Relaxed structures from a DFT study of the reaction Br* + H* → HBr(g) (recombinative desorption) at neighbouring atoms of two dimers in one row (Si-Br and Ge-H) on otherwise clean Si(001)-2×1

They can include metastable forms and reference structures, such as a clean host or a free molecule. Learned potentials proposed many of the starting structures, and made any amorphous part.

A slab (BrGeH33Si111), relaxed in r2SCAN+rVV10 with the first 64 atoms held:
146
Lattice="15.3748 0 0 0 15.3748 0 0 0 22.5" pbc="T T F"
H 1.922 0.789 6
H 5.766 0.789 6
H 9.609 0.789 6
H 13.453 0.789 6
H 1.922 3.055 6
H 5.766 3.055 6
H 9.609 3.055 6
H 13.453 3.055 6
H 1.922 4.633 6
H 5.766 4.633 6
H 9.609 4.633 6
H 13.453 4.633 6
H 1.922 6.899 6
H 5.766 6.899 6
H 9.609 6.899 6
H 13.453 6.899 6
H 1.922 8.476 6
H 5.766 8.476 6
H 9.609 8.476 6
H 13.453 8.476 6
H 1.922 10.742 6
H 5.766 10.742 6
H 9.609 10.742 6
H 13.453 10.742 6
H 1.922 12.32 6
H 5.766 12.32 6
H 9.609 12.32 6
H 13.453 12.32 6
H 1.922 14.586 6
H 5.766 14.586 6
H 9.609 14.586 6
H 13.453 14.586 6
Si 1.922 1.922 6.968
Si 5.766 1.922 6.968
Si 9.609 1.922 6.968
Si 13.453 1.922 6.968
Si 1.922 5.766 6.968
Si 5.766 5.766 6.968
Si 9.609 5.766 6.968
Si 13.453 5.766 6.968
Si 1.922 9.609 6.968
Si 5.766 9.609 6.968
Si 9.609 9.609 6.968
Si 13.453 9.609 6.968
Si 1.922 13.453 6.968
Si 5.766 13.453 6.968
Si 9.609 13.453 6.968
Si 13.453 13.453 6.968
Si 0 1.922 8.327
Si 3.844 1.922 8.327
Si 7.687 1.922 8.327
Si 11.531 1.922 8.327
Si 0 5.766 8.327
Si 3.844 5.766 8.327
Si 7.687 5.766 8.327
Si 11.531 5.766 8.327
Si 0 9.609 8.327
Si 3.844 9.609 8.327
Si 7.687 9.609 8.327
Si 11.531 9.609 8.327
Si 0 13.453 8.327
Si 3.844 13.453 8.327
Si 7.687 13.453 8.327
Si 11.531 13.453 8.327
Si 3.864 0 9.688
Si 7.63 -0.001 9.687
Si 11.544 0.002 9.689
Si 15.311 0.002 9.681
Si 3.898 3.84 9.673
Si 7.664 3.844 9.68
Si 11.589 3.845 9.683
Si 15.358 3.842 9.68
Si 3.859 7.687 9.681
Si 7.63 7.69 9.682
Si 11.554 7.689 9.681
Si 15.314 7.689 9.678
Si 3.908 11.534 9.677
Si 7.681 11.523 9.701
Si 11.587 11.526 9.694
Si 15.363 11.533 9.682
Si 1.949 3.842 10.938
Si 9.629 3.832 10.942
Si 1.893 7.689 10.938
Si 9.589 7.702 10.939
Si 1.956 11.536 10.939
Si 1.891 15.373 10.939
Si 9.646 11.51 10.989
Si 9.581 15.356 10.957
Si 13.425 0.004 11.138
Si 5.779 3.83 11.123
Si 13.482 3.839 11.133
Si 5.737 7.695 11.132
Si 13.432 7.695 11.135
Si 5.787 11.545 11.136
Si 13.487 11.545 11.134
Si 5.741 15.368 11.146
Si 9.618 5.776 12.239
Si 1.92 1.921 12.264
Si 9.606 1.918 12.278
Si 1.92 5.765 12.262
Si 1.925 9.612 12.262
Si 9.604 9.564 12.336
Si 9.59 13.445 12.294
Si 1.923 13.454 12.272
Si 5.76 1.922 12.548
Si 5.724 5.755 12.508
Si 13.474 5.764 12.526
Si 5.744 9.621 12.533
Si 13.478 9.624 12.534
Si 13.448 13.464 12.548
Si 13.45 1.925 12.551
Si 5.782 13.454 12.567
Si 7.755 5.774 13.723
Si 0.105 1.816 13.801
Si 7.779 1.801 13.814
Si 3.733 2.028 13.8
Si 11.422 2.037 13.807
Si 3.727 5.655 13.802
Si 11.443 5.672 13.755
Si 0.11 5.873 13.8
Si 0.117 9.509 13.796
Si 7.752 9.649 13.785
Si 3.732 9.725 13.802
Si 11.492 9.79 13.834
Si 3.743 13.347 13.802
Si 11.425 13.368 13.803
Si 7.814 13.513 13.811
Si 0.101 13.566 13.803
Si 10.524 0.008 14.53
Si 0.995 3.843 14.532
Si 8.701 3.807 14.532
Si 2.855 7.692 14.531
Si 10.745 7.74 14.535
Si 0.991 11.541 14.538
Si 2.852 15.372 14.536
Si 8.394 7.697 14.904
Ge 8.439 11.558 15.064
Si 10.919 3.874 15.245
Si 8.305 15.356 15.233
Si 0.627 0.003 15.262
Si 3.217 3.841 15.264
Si 0.63 7.691 15.255
Si 3.214 11.537 15.263
Si 10.922 11.575 15.281
H 7.783 11.527 16.453
Br 7.856 7.606 17.078

A slab (BrGeH33Si111), relaxed in r2SCAN+rVV10 with the first 64 atoms held:
146
Lattice="15.3748 0 0 0 15.3748 0 0 0 22.5" pbc="T T F"
H 1.922 0.789 6
H 5.766 0.789 6
H 9.609 0.789 6
H 13.453 0.789 6
H 1.922 3.055 6
H 5.766 3.055 6
H 9.609 3.055 6
H 13.453 3.055 6
H 1.922 4.633 6
H 5.766 4.633 6
H 9.609 4.633 6
H 13.453 4.633 6
H 1.922 6.899 6
H 5.766 6.899 6
H 9.609 6.899 6
H 13.453 6.899 6
H 1.922 8.476 6
H 5.766 8.476 6
H 9.609 8.476 6
H 13.453 8.476 6
H 1.922 10.742 6
H 5.766 10.742 6
H 9.609 10.742 6
H 13.453 10.742 6
H 1.922 12.32 6
H 5.766 12.32 6
H 9.609 12.32 6
H 13.453 12.32 6
H 1.922 14.586 6
H 5.766 14.586 6
H 9.609 14.586 6
H 13.453 14.586 6
Si 1.922 1.922 6.968
Si 5.766 1.922 6.968
Si 9.609 1.922 6.968
Si 13.453 1.922 6.968
Si 1.922 5.766 6.968
Si 5.766 5.766 6.968
Si 9.609 5.766 6.968
Si 13.453 5.766 6.968
Si 1.922 9.609 6.968
Si 5.766 9.609 6.968
Si 9.609 9.609 6.968
Si 13.453 9.609 6.968
Si 1.922 13.453 6.968
Si 5.766 13.453 6.968
Si 9.609 13.453 6.968
Si 13.453 13.453 6.968
Si 0 1.922 8.327
Si 3.844 1.922 8.327
Si 7.687 1.922 8.327
Si 11.531 1.922 8.327
Si 0 5.766 8.327
Si 3.844 5.766 8.327
Si 7.687 5.766 8.327
Si 11.531 5.766 8.327
Si 0 9.609 8.327
Si 3.844 9.609 8.327
Si 7.687 9.609 8.327
Si 11.531 9.609 8.327
Si 0 13.453 8.327
Si 3.844 13.453 8.327
Si 7.687 13.453 8.327
Si 11.531 13.453 8.327
Si 3.901 0.003 9.677
Si 7.667 0.002 9.683
Si 11.584 0 9.688
Si 15.352 0.001 9.687
Si 3.862 3.843 9.683
Si 7.623 3.846 9.681
Si 11.546 3.843 9.682
Si 15.319 3.842 9.674
Si 3.903 7.686 9.676
Si 7.667 7.689 9.686
Si 11.58 7.691 9.69
Si 15.357 7.688 9.684
Si 3.866 11.533 9.682
Si 7.648 11.522 9.699
Si 11.556 11.526 9.688
Si 15.321 11.533 9.676
Si 1.949 0 10.939
Si 1.893 3.843 10.938
Si 9.579 3.837 10.94
Si 1.951 7.687 10.939
Si 1.897 11.533 10.938
Si 9.627 7.69 10.963
Si 9.61 11.497 10.979
Si 9.627 15.363 10.952
Si 5.785 0.012 11.13
Si 13.474 0 11.145
Si 5.735 3.846 11.14
Si 13.434 3.833 11.122
Si 5.782 7.684 11.133
Si 13.476 7.696 11.136
Si 5.743 11.536 11.135
Si 13.442 11.545 11.132
Si 1.918 1.922 12.265
Si 9.596 1.917 12.275
Si 1.925 5.765 12.265
Si 9.565 5.761 12.263
Si 1.927 9.61 12.263
Si 9.601 9.574 12.343
Si 9.633 13.436 12.264
Si 1.92 13.454 12.268
Si 13.452 1.929 12.548
Si 5.76 5.764 12.548
Si 13.493 5.757 12.512
Si 5.74 9.611 12.532
Si 13.488 9.624 12.534
Si 5.75 13.468 12.529
Si 5.764 1.926 12.551
Si 13.443 13.458 12.555
Si 11.464 5.783 13.734
Si 7.786 13.439 13.749
Si 3.733 1.819 13.8
Si 11.42 1.838 13.8
Si 0.104 2.03 13.802
Si 7.783 2.059 13.818
Si 0.117 5.654 13.804
Si 7.787 5.687 13.79
Si 3.736 5.874 13.803
Si 3.732 9.504 13.803
Si 7.746 9.623 13.785
Si 0.123 9.727 13.801
Si 11.498 9.713 13.825
Si 0.102 13.347 13.798
Si 11.409 13.506 13.791
Si 3.736 13.569 13.802
Si 0.989 0 14.534
Si 8.707 0.052 14.533
Si 2.846 3.846 14.535
Si 10.479 3.839 14.542
Si 0.991 7.69 14.532
Si 2.855 11.539 14.535
Si 10.727 7.731 14.741
Si 8.341 7.668 14.92
Ge 8.453 11.536 15.051
Si 10.905 11.593 15.062
Si 10.922 15.37 15.201
Si 3.213 0.006 15.261
Si 0.624 3.84 15.267
Si 8.265 3.88 15.273
Si 3.212 7.688 15.26
Si 0.632 11.539 15.264
H 7.832 11.574 16.453
Br 7.671 7.665 17.062

A slab (BrGeH33Si111), relaxed in r2SCAN+rVV10 with the first 64 atoms held:
146
Lattice="15.3748 0 0 0 15.3748 0 0 0 22.5" pbc="T T F"
H 1.922 0.789 6
H 5.766 0.789 6
H 9.609 0.789 6
H 13.453 0.789 6
H 1.922 3.055 6
H 5.766 3.055 6
H 9.609 3.055 6
H 13.453 3.055 6
H 1.922 4.633 6
H 5.766 4.633 6
H 9.609 4.633 6
H 13.453 4.633 6
H 1.922 6.899 6
H 5.766 6.899 6
H 9.609 6.899 6
H 13.453 6.899 6
H 1.922 8.476 6
H 5.766 8.476 6
H 9.609 8.476 6
H 13.453 8.476 6
H 1.922 10.742 6
H 5.766 10.742 6
H 9.609 10.742 6
H 13.453 10.742 6
H 1.922 12.32 6
H 5.766 12.32 6
H 9.609 12.32 6
H 13.453 12.32 6
H 1.922 14.586 6
H 5.766 14.586 6
H 9.609 14.586 6
H 13.453 14.586 6
Si 1.922 1.922 6.968
Si 5.766 1.922 6.968
Si 9.609 1.922 6.968
Si 13.453 1.922 6.968
Si 1.922 5.766 6.968
Si 5.766 5.766 6.968
Si 9.609 5.766 6.968
Si 13.453 5.766 6.968
Si 1.922 9.609 6.968
Si 5.766 9.609 6.968
Si 9.609 9.609 6.968
Si 13.453 9.609 6.968
Si 1.922 13.453 6.968
Si 5.766 13.453 6.968
Si 9.609 13.453 6.968
Si 13.453 13.453 6.968
Si 0 1.922 8.327
Si 3.844 1.922 8.327
Si 7.687 1.922 8.327
Si 11.531 1.922 8.327
Si 0 5.766 8.327
Si 3.844 5.766 8.327
Si 7.687 5.766 8.327
Si 11.531 5.766 8.327
Si 0 9.609 8.327
Si 3.844 9.609 8.327
Si 7.687 9.609 8.327
Si 11.531 9.609 8.327
Si 0 13.453 8.327
Si 3.844 13.453 8.327
Si 7.687 13.453 8.327
Si 11.531 13.453 8.327
Si 3.902 0.003 9.677
Si 7.671 0.001 9.686
Si 11.586 -0.001 9.688
Si 15.354 0.001 9.686
Si 3.862 3.843 9.685
Si 7.627 3.845 9.685
Si 11.545 3.842 9.686
Si 15.316 3.842 9.678
Si 3.903 7.685 9.677
Si 7.667 7.688 9.685
Si 11.583 7.689 9.686
Si 15.358 7.687 9.684
Si 3.864 11.532 9.683
Si 7.64 11.528 9.689
Si 11.555 11.53 9.684
Si 15.317 11.532 9.679
Si 1.95 0.001 10.939
Si 1.892 3.843 10.94
Si 1.952 7.686 10.941
Si 1.895 11.532 10.939
Si 9.581 3.844 10.951
Si 9.63 7.692 10.954
Si 9.599 11.516 10.956
Si 9.632 15.368 10.957
Si 5.786 0.012 11.13
Si 13.477 0.001 11.144
Si 5.737 3.846 11.143
Si 13.43 3.835 11.13
Si 5.784 7.68 11.133
Si 13.478 7.688 11.135
Si 5.743 11.532 11.136
Si 13.435 11.539 11.135
Si 1.92 1.922 12.267
Si 9.603 1.92 12.283
Si 1.925 5.764 12.268
Si 9.576 5.771 12.269
Si 1.925 9.609 12.266
Si 9.61 9.601 12.292
Si 9.635 13.438 12.27
Si 1.92 13.454 12.266
Si 13.476 5.756 12.528
Si 5.748 9.605 12.532
Si 13.475 9.612 12.533
Si 5.747 13.466 12.528
Si 5.764 1.925 12.553
Si 13.453 1.924 12.552
Si 5.766 5.764 12.554
Si 13.451 13.456 12.553
Si 3.734 1.818 13.803
Si 11.426 1.821 13.813
Si 0.107 2.029 13.805
Si 7.784 2.052 13.823
Si 0.112 5.653 13.804
Si 7.798 5.69 13.796
Si 11.443 5.791 13.756
Si 3.739 5.874 13.805
Si 3.736 9.5 13.803
Si 7.776 9.598 13.76
Si 11.455 9.614 13.78
Si 0.114 9.72 13.799
Si 0.106 13.346 13.8
Si 7.782 13.445 13.75
Si 11.422 13.525 13.799
Si 3.734 13.568 13.801
Si 0.99 0 14.538
Si 8.715 0.051 14.539
Si 2.852 3.847 14.54
Si 10.489 3.82 14.545
Si 0.991 7.687 14.532
Si 2.857 11.534 14.533
Si 8.367 7.661 14.941
Si 10.768 7.691 14.936
Si 10.859 11.555 14.937
Ge 8.424 11.524 15.036
Si 10.93 15.365 15.236
Si 3.214 0.004 15.264
Si 0.627 3.841 15.267
Si 8.275 3.874 15.264
Si 3.212 7.687 15.263
Si 0.633 11.534 15.259
H 7.857 11.552 16.459
Br 7.544 7.704 17.032

A slab (BrGeH33Si111), relaxed in r2SCAN+rVV10 with the first 64 atoms held:
146
Lattice="15.3748 0 0 0 15.3748 0 0 0 25" pbc="T T F"
H 1.922 0.789 6
H 5.766 0.789 6
H 9.609 0.789 6
H 13.453 0.789 6
H 1.922 3.055 6
H 5.766 3.055 6
H 9.609 3.055 6
H 13.453 3.055 6
H 1.922 4.633 6
H 5.766 4.633 6
H 9.609 4.633 6
H 13.453 4.633 6
H 1.922 6.899 6
H 5.766 6.899 6
H 9.609 6.899 6
H 13.453 6.899 6
H 1.922 8.476 6
H 5.766 8.476 6
H 9.609 8.476 6
H 13.453 8.476 6
H 1.922 10.742 6
H 5.766 10.742 6
H 9.609 10.742 6
H 13.453 10.742 6
H 1.922 12.32 6
H 5.766 12.32 6
H 9.609 12.32 6
H 13.453 12.32 6
H 1.922 14.586 6
H 5.766 14.586 6
H 9.609 14.586 6
H 13.453 14.586 6
Si 1.922 1.922 6.968
Si 5.766 1.922 6.968
Si 9.609 1.922 6.968
Si 13.453 1.922 6.968
Si 1.922 5.766 6.968
Si 5.766 5.766 6.968
Si 9.609 5.766 6.968
Si 13.453 5.766 6.968
Si 1.922 9.609 6.968
Si 5.766 9.609 6.968
Si 9.609 9.609 6.968
Si 13.453 9.609 6.968
Si 1.922 13.453 6.968
Si 5.766 13.453 6.968
Si 9.609 13.453 6.968
Si 13.453 13.453 6.968
Si 0 1.922 8.327
Si 3.844 1.922 8.327
Si 7.687 1.922 8.327
Si 11.531 1.922 8.327
Si 0 5.766 8.327
Si 3.844 5.766 8.327
Si 7.687 5.766 8.327
Si 11.531 5.766 8.327
Si 0 9.609 8.327
Si 3.844 9.609 8.327
Si 7.687 9.609 8.327
Si 11.531 9.609 8.327
Si 0 13.453 8.327
Si 3.844 13.453 8.327
Si 7.687 13.453 8.327
Si 11.531 13.453 8.327
Si 3.899 0.004 9.674
Si 11.588 -0.001 9.684
Si 15.357 0.002 9.68
Si 3.861 3.844 9.688
Si 7.625 3.844 9.685
Si 11.543 3.841 9.688
Si 15.309 3.843 9.682
Si 3.907 7.685 9.677
Si 7.681 7.693 9.698
Si 11.592 7.69 9.688
Si 15.364 7.685 9.684
Si 3.862 11.531 9.682
Si 7.63 11.529 9.683
Si 11.554 11.53 9.682
Si 15.315 11.53 9.679
Si 7.666 15.373 9.683
Si 1.949 0.003 10.937
Si 9.631 0.003 10.947
Si 1.889 3.846 10.941
Si 9.578 3.853 10.95
Si 1.958 7.683 10.941
Si 1.894 11.529 10.938
Si 9.589 11.512 10.94
Si 9.651 7.696 10.974
Si 5.781 0.016 11.126
Si 13.482 0.008 11.133
Si 13.423 3.844 11.14
Si 5.738 3.853 11.147
Si 5.787 7.675 11.134
Si 13.487 7.676 11.135
Si 5.739 11.525 11.136
Si 13.43 11.525 11.136
Si 9.611 13.435 12.248
Si 1.917 1.923 12.265
Si 9.602 1.922 12.278
Si 1.924 5.765 12.275
Si 9.594 5.765 12.284
Si 1.926 9.607 12.266
Si 9.608 9.632 12.313
Si 1.919 13.454 12.259
Si 5.759 1.927 12.549
Si 5.745 9.596 12.536
Si 13.472 9.597 12.535
Si 5.727 13.467 12.515
Si 13.471 13.458 12.526
Si 13.449 1.923 12.55
Si 5.78 5.768 12.567
Si 13.445 5.76 12.553
Si 7.757 13.458 13.734
Si 3.73 1.819 13.8
Si 11.419 1.825 13.805
Si 0.102 2.03 13.803
Si 7.777 2.068 13.82
Si 0.1 5.655 13.803
Si 7.818 5.716 13.803
Si 3.744 5.876 13.809
Si 11.419 5.866 13.807
Si 11.477 9.444 13.826
Si 3.734 9.493 13.809
Si 7.767 9.55 13.768
Si 0.114 9.709 13.796
Si 0.11 13.346 13.796
Si 3.724 13.567 13.8
Si 11.443 13.562 13.762
Si 0.99 0.003 14.533
Si 8.693 0.061 14.532
Si 2.851 3.85 14.538
Si 10.519 3.853 14.534
Si 0.992 7.679 14.537
Si 2.853 11.528 14.53
Si 10.758 11.497 14.557
Si 8.461 7.657 14.977
Ge 8.371 11.516 14.991
Si 8.301 3.884 15.25
Si 10.913 15.365 15.243
Si 3.213 0.006 15.263
Si 0.626 3.843 15.262
Si 3.212 7.684 15.271
Si 10.885 7.658 15.28
Si 0.628 11.528 15.252
H 8.006 11.568 16.475
Br 7.438 7.711 16.991

A slab (GeH32Si111), relaxed in r2SCAN+rVV10 with the first 64 atoms held:
144
Lattice="15.3748 0 0 0 15.3748 0 0 0 25" pbc="T T F"
H 1.922 0.789 6
H 5.766 0.789 6
H 9.609 0.789 6
H 13.453 0.789 6
H 1.922 3.055 6
H 5.766 3.055 6
H 9.609 3.055 6
H 13.453 3.055 6
H 1.922 4.633 6
H 5.766 4.633 6
H 9.609 4.633 6
H 13.453 4.633 6
H 1.922 6.899 6
H 5.766 6.899 6
H 9.609 6.899 6
H 13.453 6.899 6
H 1.922 8.476 6
H 5.766 8.476 6
H 9.609 8.476 6
H 13.453 8.476 6
H 1.922 10.742 6
H 5.766 10.742 6
H 9.609 10.742 6
H 13.453 10.742 6
H 1.922 12.32 6
H 5.766 12.32 6
H 9.609 12.32 6
H 13.453 12.32 6
H 1.922 14.586 6
H 5.766 14.586 6
H 9.609 14.586 6
H 13.453 14.586 6
Si 1.922 1.922 6.968
Si 5.766 1.922 6.968
Si 9.609 1.922 6.968
Si 13.453 1.922 6.968
Si 1.922 5.766 6.968
Si 5.766 5.766 6.968
Si 9.609 5.766 6.968
Si 13.453 5.766 6.968
Si 1.922 9.609 6.968
Si 5.766 9.609 6.968
Si 9.609 9.609 6.968
Si 13.453 9.609 6.968
Si 1.922 13.453 6.968
Si 5.766 13.453 6.968
Si 9.609 13.453 6.968
Si 13.453 13.453 6.968
Si 0 1.922 8.327
Si 3.844 1.922 8.327
Si 7.687 1.922 8.327
Si 11.531 1.922 8.327
Si 0 5.766 8.327
Si 3.844 5.766 8.327
Si 7.687 5.766 8.327
Si 11.531 5.766 8.327
Si 0 9.609 8.327
Si 3.844 9.609 8.327
Si 7.687 9.609 8.327
Si 11.531 9.609 8.327
Si 0 13.453 8.327
Si 3.844 13.453 8.327
Si 7.687 13.453 8.327
Si 11.531 13.453 8.327
Si 3.908 0.001 9.68
Si 11.594 -0.001 9.685
Si 15.359 0.001 9.684
Si 3.858 3.844 9.684
Si 7.622 3.844 9.681
Si 11.547 3.844 9.685
Si 15.309 3.844 9.682
Si 3.907 7.686 9.68
Si 7.674 7.689 9.688
Si 11.594 7.689 9.685
Si 15.359 7.687 9.684
Si 3.861 11.531 9.685
Si 7.622 11.531 9.681
Si 11.548 11.531 9.685
Si 15.312 11.531 9.68
Si 7.674 15.373 9.688
Si 1.954 0.001 10.939
Si 1.889 3.844 10.939
Si 9.576 3.843 10.938
Si 1.954 7.687 10.939
Si 1.89 11.531 10.938
Si 9.578 11.531 10.937
Si 9.642 7.696 10.952
Si 9.642 15.366 10.952
Si 5.792 0.001 11.139
Si 13.483 0.002 11.14
Si 5.735 3.843 11.14
Si 13.424 3.844 11.142
Si 5.792 7.687 11.139
Si 13.483 7.685 11.14
Si 5.737 11.531 11.142
Si 13.427 11.531 11.138
Si 1.923 1.923 12.267
Si 9.606 1.923 12.269
Si 1.923 5.765 12.266
Si 9.606 5.765 12.268
Si 1.923 9.61 12.265
Si 9.603 9.623 12.281
Si 9.603 13.439 12.28
Si 1.923 13.453 12.265
Si 5.764 1.922 12.548
Si 5.764 5.765 12.548
Si 5.766 9.606 12.546
Si 13.459 9.609 12.543
Si 5.766 13.456 12.547
Si 13.459 13.453 12.544
Si 13.454 1.922 12.551
Si 13.453 5.765 12.552
Si 3.737 1.816 13.803
Si 11.425 1.817 13.802
Si 0.107 2.029 13.803
Si 7.79 2.032 13.804
Si 0.108 5.657 13.803
Si 7.79 5.654 13.804
Si 3.737 5.872 13.802
Si 11.424 5.872 13.802
Si 3.739 9.503 13.8
Si 11.437 9.514 13.801
Si 0.109 9.715 13.801
Si 7.782 9.714 13.811
Si 0.109 13.345 13.801
Si 7.783 13.347 13.811
Si 11.437 13.55 13.801
Si 3.738 13.561 13.8
Si 0.993 -0.001 14.535
Si 8.672 -0.001 14.522
Si 2.855 3.844 14.54
Si 10.535 3.845 14.538
Si 0.995 7.686 14.534
Si 8.67 7.687 14.522
Si 2.854 11.532 14.534
Si 10.567 11.532 14.563
Si 10.894 7.694 15.248
Si 10.895 15.37 15.248
Si 3.217 0 15.26
Si 0.629 3.843 15.263
Si 8.311 3.843 15.265
Si 3.218 7.688 15.26
Si 0.629 11.53 15.26
Ge 8.269 11.53 15.411

A slab (GeH32Si111), relaxed in r2SCAN+rVV10 with the first 64 atoms held:
144
Lattice="15.3748 0 0 0 15.3748 0 0 0 25" pbc="T T F"
H 1.922 0.789 6
H 5.766 0.789 6
H 9.609 0.789 6
H 13.453 0.789 6
H 1.922 3.055 6
H 5.766 3.055 6
H 9.609 3.055 6
H 13.453 3.055 6
H 1.922 4.633 6
H 5.766 4.633 6
H 9.609 4.633 6
H 13.453 4.633 6
H 1.922 6.899 6
H 5.766 6.899 6
H 9.609 6.899 6
H 13.453 6.899 6
H 1.922 8.476 6
H 5.766 8.476 6
H 9.609 8.476 6
H 13.453 8.476 6
H 1.922 10.742 6
H 5.766 10.742 6
H 9.609 10.742 6
H 13.453 10.742 6
H 1.922 12.32 6
H 5.766 12.32 6
H 9.609 12.32 6
H 13.453 12.32 6
H 1.922 14.586 6
H 5.766 14.586 6
H 9.609 14.586 6
H 13.453 14.586 6
Si 1.922 1.922 6.968
Si 5.766 1.922 6.968
Si 9.609 1.922 6.968
Si 13.453 1.922 6.968
Si 1.922 5.766 6.968
Si 5.766 5.766 6.968
Si 9.609 5.766 6.968
Si 13.453 5.766 6.968
Si 1.922 9.609 6.968
Si 5.766 9.609 6.968
Si 9.609 9.609 6.968
Si 13.453 9.609 6.968
Si 1.922 13.453 6.968
Si 5.766 13.453 6.968
Si 9.609 13.453 6.968
Si 13.453 13.453 6.968
Si 0 1.922 8.327
Si 3.844 1.922 8.327
Si 7.687 1.922 8.327
Si 11.531 1.922 8.327
Si 0 5.766 8.327
Si 3.844 5.766 8.327
Si 7.687 5.766 8.327
Si 11.531 5.766 8.327
Si 0 9.609 8.327
Si 3.844 9.609 8.327
Si 7.687 9.609 8.327
Si 11.531 9.609 8.327
Si 0 13.453 8.327
Si 3.844 13.453 8.327
Si 7.687 13.453 8.327
Si 11.531 13.453 8.327
Si 3.858 0.001 9.684
Si 7.624 -0.001 9.683
Si 11.547 0 9.686
Si 15.31 0 9.681
Si 3.908 3.844 9.681
Si 7.671 3.844 9.685
Si 11.597 3.844 9.681
Si 15.359 3.844 9.685
Si 3.858 7.687 9.684
Si 7.624 7.688 9.683
Si 11.547 7.687 9.686
Si 15.31 7.687 9.681
Si 3.91 11.531 9.683
Si 7.672 11.531 9.686
Si 11.595 11.531 9.684
Si 15.359 11.531 9.685
Si 1.889 0.002 10.94
Si 1.954 3.846 10.94
Si 9.642 3.843 10.938
Si 1.889 7.689 10.94
Si 9.578 7.688 10.944
Si 1.955 11.533 10.939
Si 9.641 11.53 10.944
Si 9.579 15.372 10.943
Si 5.735 0.002 11.139
Si 13.425 0 11.14
Si 5.793 3.844 11.14
Si 13.482 3.843 11.141
Si 5.735 7.685 11.139
Si 13.425 7.686 11.14
Si 5.797 11.531 11.144
Si 13.482 11.531 11.143
Si 1.921 1.924 12.266
Si 9.61 1.922 12.264
Si 1.921 5.767 12.268
Si 9.61 5.763 12.267
Si 1.922 9.611 12.266
Si 9.613 9.609 12.273
Si 1.922 13.455 12.268
Si 9.612 13.451 12.275
Si 5.763 1.923 12.548
Si 13.453 1.922 12.55
Si 5.763 5.764 12.549
Si 13.453 5.765 12.549
Si 5.763 9.605 12.549
Si 13.454 9.607 12.549
Si 5.762 13.457 12.549
Si 13.453 13.455 12.549
Si 0.106 1.813 13.802
Si 7.793 1.823 13.796
Si 3.735 2.029 13.801
Si 11.424 2.028 13.8
Si 3.737 5.656 13.804
Si 11.426 5.659 13.803
Si 0.106 5.872 13.803
Si 7.792 5.867 13.801
Si 0.107 9.501 13.801
Si 7.791 9.47 13.792
Si 3.736 9.714 13.801
Si 11.432 9.721 13.809
Si 3.737 13.345 13.805
Si 11.432 13.34 13.811
Si 0.106 13.56 13.803
Si 7.79 13.593 13.794
Si 2.852 -0.001 14.536
Si 0.99 3.842 14.538
Si 8.682 3.845 14.532
Si 2.852 7.685 14.537
Si 10.541 7.69 14.533
Si 0.992 11.53 14.536
Si 10.539 15.372 14.53
Ge 8.658 11.532 14.618
Si 0.628 -0.001 15.262
Si 8.316 0.016 15.256
Si 3.214 3.842 15.264
Si 10.905 3.843 15.262
Si 0.628 7.686 15.262
Si 8.316 7.675 15.258
Si 3.217 11.529 15.263
Si 10.968 11.53 15.301
